Relaxed structures from a DFT study of the aqueous cleavage of the Si-O bond of Si(OSiH3)3-OH (a cluster model of SiO2) by H2O2 (keeping its O-O bond); 3 further explicit waters

They can include metastable forms and fragments. Learned potentials proposed many of the starting structures.

The reactants' complex (18 H, 9 O and 4 Si atoms, singlet), relaxed in B3LYP-D4 in a continuum of water:
31
pbc="F F F"
Si -0.739 -2.277 -2.663
O -1.236 -1.435 -1.337
Si -1.06 -0.326 -0.184
O -0.113 0.896 -0.741
Si -0.194 2.562 -0.79
O -2.495 0.32 0.193
Si -3.729 0.562 1.261
O -0.358 -1.045 1.094
O 3.014 -0.416 -0.642
O 2.219 -0.227 -1.828
O 1.874 -2.552 0.451
O 2.555 1.63 1.178
O 0.679 0.606 2.839
H 0.323 -3.234 -2.271
H -0.221 -1.339 -3.686
H -1.909 -3.012 -3.194
H -0.363 3.095 0.58
H -1.345 2.967 -1.629
H 1.069 3.034 -1.391
H -4.898 -0.242 0.836
H -3.301 0.153 2.62
H -4.074 2.001 1.25
H 0.007 -0.439 1.814
H 0.054 1.313 3.065
H 1.425 0.244 -1.486
H 1.024 -2.131 0.717
H 1.631 -3.216 -0.212
H 1.378 1.04 2.282
H 3.408 1.81 1.601
H 2.635 -1.26 -0.25
H 2.74 0.918 0.522

The products' complex (18 H, 9 O and 4 Si atoms, singlet), relaxed in B3LYP-D4 in a continuum of water:
31
pbc="F F F"
Si 1.178 3.795 1.159
O 1.369 2.169 0.929
Si 0.732 0.737 0.565
O 1.081 -0.374 1.666
Si 1.513 -1.912 2.093
O 1.231 0.278 -0.909
Si 1.94 0.9 -2.28
O -1.546 -3.269 0.396
O -0.935 0.813 0.606
O -1.388 1.796 -0.364
O -2.137 0.113 -2.233
O -2.652 -1.108 1.658
O -0.488 -1.994 -1.781
H -0.089 4.049 1.882
H 2.329 4.269 1.959
H 1.157 4.473 -0.157
H 1.714 -2.726 0.873
H 2.771 -1.836 2.869
H 0.434 -2.484 2.928
H 1.657 -0.05 -3.377
H 1.36 2.229 -2.577
H 3.399 1.019 -2.061
H -1.983 -2.534 0.895
H -2.268 -3.856 0.127
H -1.694 1.193 -1.118
H -1.555 -0.686 -2.113
H -1.948 0.434 -3.128
H -2.099 -0.376 1.311
H -2.509 -1.099 2.616
H -0.847 -2.474 -0.992
H 0.272 -1.489 -1.445

An intermediate (18 H, 9 O and 4 Si atoms, singlet), relaxed in B3LYP-D4 in a continuum of water:
31
pbc="F F F"
Si -0.106 -3.094 -1.029
O 0.638 -1.7 -0.571
Si 0.333 -0.194 0.024
O 1.873 -0.041 0.785
Si 2.979 -1.175 1.235
O -0.558 -0.039 1.406
Si -0.237 0.517 2.923
O -1.311 -0.2 -0.895
O 1.891 1.857 -0.882
O 0.596 1.208 -0.942
O -1.019 3.372 -0.11
O -3.054 1.566 -0.102
O -1.219 -0.128 -3.518
H -1.204 -3.43 -0.09
H -0.655 -2.967 -2.401
H 0.913 -4.168 -1.007
H 3.715 -1.707 0.062
H 2.331 -2.301 1.952
H 3.944 -0.512 2.145
H 0.32 1.891 2.869
H 0.716 -0.371 3.633
H -1.524 0.536 3.657
H -1.278 -0.157 -1.899
H 2.318 1.357 -0.142
H -0.401 2.672 -0.411
H -0.692 3.632 0.765
H -0.491 0.436 -3.826
H -2.016 0.454 -0.573
H -3.376 1.377 0.793
H -2.423 2.324 -0.001
H -1.003 -1.014 -3.851
